Relaxed structures from a DFT study of gaseous GeMe2(NH2)2; name: diaminodimethylgermane

They can include metastable forms and fragments. An ion may have rearranged or come apart. Learned potentials proposed many of the starting structures.

The neutral form of GeMe2(NH2)2 (2 C, 1 Ge, 10 H and 2 N atoms, singlet), relaxed in ωB97X-D3(BJ):
15
pbc="F F F"
Ge 0.078 0.004 0.046
C -0.069 0.624 -1.786
H -0.37 -0.203 -2.445
H 0.897 1.013 -2.142
H -0.813 1.43 -1.858
C -1.553 -0.715 0.812
H -2.342 0.051 0.818
H -1.898 -1.582 0.231
H -1.383 -1.041 1.85
N 0.524 1.485 1.064
H 1.35 1.983 0.758
H 0.608 1.313 2.058
N 1.304 -1.382 0.034
H 1.461 -1.824 0.93
H 2.204 -1.154 -0.369

The cation of GeMe2(NH2)2 (2 C, 1 Ge, 10 H and 2 N atoms, charge +1, doublet), relaxed in ωB97X-D3(BJ):
15
pbc="F F F"
Ge 0.116 0.031 -0.076
C 1.813 -0.521 0.612
H 2.3 -1.2 -0.103
H 2.459 0.358 0.754
H 1.699 -1.039 1.575
C -0.111 0.964 -1.729
H 0.285 0.355 -2.556
H -1.172 1.177 -1.92
H 0.444 1.913 -1.698
N -1.131 -1.365 0.064
H -1.099 -2.038 0.824
H -2.059 -1.297 -0.343
N -0.909 0.833 1.275
H -0.838 0.543 2.245
H -1.796 1.285 1.077
